Relaxed crystal structures

Zn2SnO4 (Pbam), relaxed in r2SCAN:
{"group": "Pbam", "cell": {"a": 5.184, "b": 9.583, "c": 3.252}, "sites": [["Sn", "2a", 0, 0, 0], ["Zn", "4h", 0.9859, 0.3241, 0.5], ["O", "4g", 0.3081, 0.126, 0], ["O", "4h", 0.1477, 0.8809, 0.5]]}

Zn2GeO4 (Pbam), relaxed in r2SCAN:
{"group": "Pbam", "cell": {"a": 5.109, "b": 9.202, "c": 3.048}, "sites": [["Ge", "2a", 0, 0, 0], ["Zn", "4h", 0.9874, 0.323, 0.5], ["O", "4g", 0.2732, 0.1266, 0], ["O", "4h", 0.1502, 0.8899, 0.5]]}

ZnGa2O4 (Pbam), relaxed in r2SCAN:
{"group": "Pbam", "cell": {"a": 5.059, "b": 9.653, "c": 3.102}, "sites": [["Zn", "2a", 0, 0, 0], ["Ga", "4h", 0.9877, 0.3239, 0.5], ["O", "4g", 0.3298, 0.1139, 0], ["O", "4h", 0.1513, 0.8594, 0.5]]}
